Relaxed structures from a DFT study of these cases:
- MoOCl4 adsorbed on amorphous Ta2O5 with 4.7 OH per nm²
- the reaction O-H* + MoOCl4 → O-MoOCl3* + HCl on amorphous Ta2O5 with 4.7 OH per nm²
- the reaction MoOCl4 → MoOCl3* + Cl* (with one of the surface's O pulled off it and onto the Mo) on amorphous Ta2O5 with 4.7 OH per nm²
- the reaction O-H* + MoOCl4 → O-MoCl4(OH)* on amorphous Ta2O5 with 4.7 OH per nm²

They can include metastable forms and reference structures, such as a clean host or a free molecule. Learned potentials proposed many of the starting structures, and made any amorphous part.

A slab (Cl4H12MoO67Ta24), relaxed in r2SCAN+rVV10 with the first 49 atoms held:
108
Lattice="11.1278 0 0 -0.443 11.4116 0 0 0 32.5" pbc="T T F"
H 3.724 9.519 6
H 2.882 7.387 6.176
O 2.842 9.295 6.318
O 2.924 6.495 6.567
H 0.595 9.244 6.573
H 1.854 0.684 7.546
O 0.745 9.534 7.479
H 6.773 5.905 7.679
O 9.882 7.999 7.74
O 7.698 6.181 7.752
O 4.599 10.291 7.785
O 2.536 0.328 8.125
O 4.84 5.154 8.054
Ta 2.679 9.712 8.248
Ta 3.183 6.081 8.387
O 7.596 0.341 8.471
O 9.711 10.951 8.577
H 5.228 4.593 8.747
O 1.61 5.16 8.701
O 10.525 2.332 8.774
O 10.202 5.142 8.752
Ta 9.133 6.652 8.841
O 3.209 7.957 8.753
Ta 5.841 0.005 9.033
O 1.934 2.64 8.963
Ta 10.502 9.309 9.037
O 4.866 1.625 9.154
Ta 9.224 1.087 9.33
Ta 0.371 3.85 9.551
O 7.918 2.576 9.663
O 1.227 9.525 9.707
Ta 3.028 1.444 9.814
O 8.508 8.423 9.819
O 3.427 10.754 9.916
O -0.254 7.551 10.129
O 3.652 5.793 10.381
O 8.093 5.995 10.474
O 5.946 4.169 10.618
O 5.814 10.594 10.649
Ta 7.89 4.029 10.814
O 9.86 3.814 10.904
O 9.649 0.663 11.041
O 5.704 8.032 10.97
O 10.435 9.963 11.014
O 1.763 1.004 11.234
O 3.557 2.826 11.165
O 1.224 3.877 11.188
Ta 7.494 7.897 11.373
O 2.809 8.551 11.393
Ta 4.331 4.611 11.545
Ta 0.821 8.469 11.529
Ta 4.382 9.516 11.623
Ta 0.227 0.011 12.221
O 1.298 6.742 12.387
O 7.721 9.39 12.481
O 3.783 11.23 12.522
O -0.058 2.036 12.562
O 8.005 3.527 12.593
Ta 1.94 2.704 12.712
O 1.019 10.003 12.693
O 10.314 8.077 12.772
O 2.927 4.605 12.937
O 5.393 5.514 12.861
Ta 10.023 3.597 13
O 9.992 5.436 12.987
O 7.745 6.828 12.996
O 4.789 8.983 13.341
O 1.619 0.863 13.737
O 9.721 11.086 13.692
O 3.499 2.328 13.788
O 0.799 3.917 13.833
Ta 1.699 5.844 13.938
Ta 3.476 0.355 14.101
Ta 9.666 7.011 14.119
Ta 8.2 10.171 14.185
O 6.776 11.391 14.207
Ta 6.513 5.941 14.303
O 2.938 7.107 14.522
O 9.409 3.207 14.78
O 0.172 6.549 14.959
O 8.696 8.484 14.969
O 2.883 10.06 14.998
O 6.31 4.276 15.239
O 8.342 5.702 15.158
O 5.612 7.192 15.206
Ta 4.029 8.543 15.213
O 4.844 0.795 15.423
H 3.057 3.869 15.372
O 2.618 4.686 15.665
Ta 8.023 3.793 15.919
O 5.592 9.702 15.912
Ta 6.557 0.348 16.048
O 8.06 10.79 16.166
O 7.371 2.053 16.25
H 3.223 5.103 16.315
H 5.918 9.221 16.711
H 8.342 10.241 16.904
O 3.716 8.105 16.982
O 8.579 4.264 17.637
O 6.333 0.066 17.894
Cl 4.702 5.446 17.877
H 8.239 4.861 18.309
Cl 6.288 8.27 18.506
H 5.795 10.727 18.493
Cl 1.818 6.729 18.909
Mo 3.958 7.498 18.899
Cl 3.415 9.637 19.52
O 4.477 6.96 20.395

A slab (H12O66Ta24), relaxed in r2SCAN+rVV10 with the first 49 atoms held:
102
Lattice="11.1278 0 0 -0.443 11.4116 0 0 0 32.5" pbc="T T F"
H 3.724 9.519 6
H 2.882 7.387 6.176
O 2.842 9.295 6.318
O 2.924 6.495 6.567
H 0.595 9.244 6.573
H 1.854 0.684 7.546
O 0.745 9.534 7.479
H 6.773 5.905 7.679
O 9.882 7.999 7.74
O 7.698 6.181 7.752
O 4.599 10.291 7.785
O 2.536 0.328 8.125
O 4.84 5.154 8.054
Ta 2.679 9.712 8.248
Ta 3.183 6.081 8.387
O 7.596 0.341 8.471
O 9.711 10.951 8.577
H 5.228 4.593 8.747
O 1.61 5.16 8.701
O 10.525 2.332 8.774
O 10.202 5.142 8.752
Ta 9.133 6.652 8.841
O 3.209 7.957 8.753
Ta 5.841 0.005 9.033
O 1.934 2.64 8.963
Ta 10.502 9.309 9.037
O 4.866 1.625 9.154
Ta 9.224 1.087 9.33
Ta 0.371 3.85 9.551
O 7.918 2.576 9.663
O 1.227 9.525 9.707
Ta 3.028 1.444 9.814
O 8.508 8.423 9.819
O 3.427 10.754 9.916
O -0.254 7.551 10.129
O 3.652 5.793 10.381
O 8.093 5.995 10.474
O 5.946 4.169 10.618
O 5.814 10.594 10.649
Ta 7.89 4.029 10.814
O 9.86 3.814 10.904
O 9.649 0.663 11.041
O 5.704 8.032 10.97
O 10.435 9.963 11.014
O 1.763 1.004 11.234
O 3.557 2.826 11.165
O 1.224 3.877 11.188
Ta 7.494 7.897 11.373
O 2.809 8.551 11.393
Ta 4.322 4.603 11.542
Ta 0.831 8.48 11.535
Ta 4.38 9.523 11.607
Ta 0.216 0.006 12.235
O 1.37 6.814 12.513
O 7.691 9.388 12.494
O 3.804 11.263 12.487
O -0.058 2.037 12.58
O 8.004 3.551 12.599
Ta 1.934 2.711 12.724
O 1.03 10.007 12.684
O 10.328 8.063 12.773
O 2.921 4.644 12.93
O 5.412 5.459 12.877
Ta 10.025 3.607 12.991
O 9.992 5.438 12.989
O 7.749 6.83 13.019
O 4.79 8.974 13.295
O 1.641 0.863 13.72
O 9.72 10.997 13.67
O 3.47 2.377 13.844
O 0.8 3.937 13.848
Ta 1.745 5.865 14.028
Ta 3.51 0.353 14.079
Ta 9.667 7.024 14.125
O 7.407 0.25 14.17
Ta 8.136 10.177 14.2
Ta 6.545 5.876 14.303
O 9.381 3.142 14.764
O 2.92 7.09 14.84
O 2.945 10.083 14.931
O 0.156 6.511 14.988
O 8.745 8.497 15.005
H 3.177 3.744 15.187
O 8.37 5.663 15.183
O 5.609 7.072 15.249
Ta 4.143 8.564 15.243
O 4.97 0.805 15.31
O 6.342 4.224 15.275
O 6.138 9.632 15.373
O 2.784 4.537 15.616
Ta 8.071 3.749 15.949
Ta 6.661 0.39 15.99
H 3.505 4.997 16.063
H 6.44 9.141 16.15
O 8.213 10.952 16.162
O 7.379 2.074 16.52
H 8.511 10.424 16.908
O 4.228 8.758 16.991
O 8.692 4.321 17.631
O 5.679 11.001 17.606
H 5.122 10.188 17.665
H 9.089 5.165 17.858
